Relaxed structures from a DFT study of a free-standing 1.37 nm thick (100) film of ZrN (Fm-3m); 6 atomic layers

They can include metastable forms, forms that only their symmetry keeps from distorting, and reference structures, such as a clean host or a free molecule. Many lattices were held, and may come from another functional.

A film (6 N and 6 Zr atoms), relaxed in PBEsol:
12
Lattice="3.2402 0 0 0 3.2402 0 0 0 26.5" pbc="T T F"
N 0 0 7.518
Zr 1.62 1.62 7.696
N 1.62 1.62 9.818
Zr 0 0 9.869
Zr 1.62 1.62 12.08
N 0 0 12.161
N 1.62 1.62 14.339
Zr 0 0 14.42
Zr 1.62 1.62 16.631
N 0 0 16.682
Zr 0 0 18.804
N 1.62 1.62 18.982

A film (6 N and 6 Zr atoms), relaxed in r2SCAN:
12
Lattice="3.2402 0 0 0 3.2402 0 0 0 26.5" pbc="T T F"
N 0 0 7.46
Zr 1.62 1.62 7.641
Zr 0 0 9.839
N 1.62 1.62 9.78
Zr 1.62 1.62 12.06
N 0 0 12.157
N 1.62 1.62 14.343
Zr 0 0 14.44
N 0 0 16.72
Zr 1.62 1.62 16.661
Zr 0 0 18.859
N 1.62 1.62 19.04
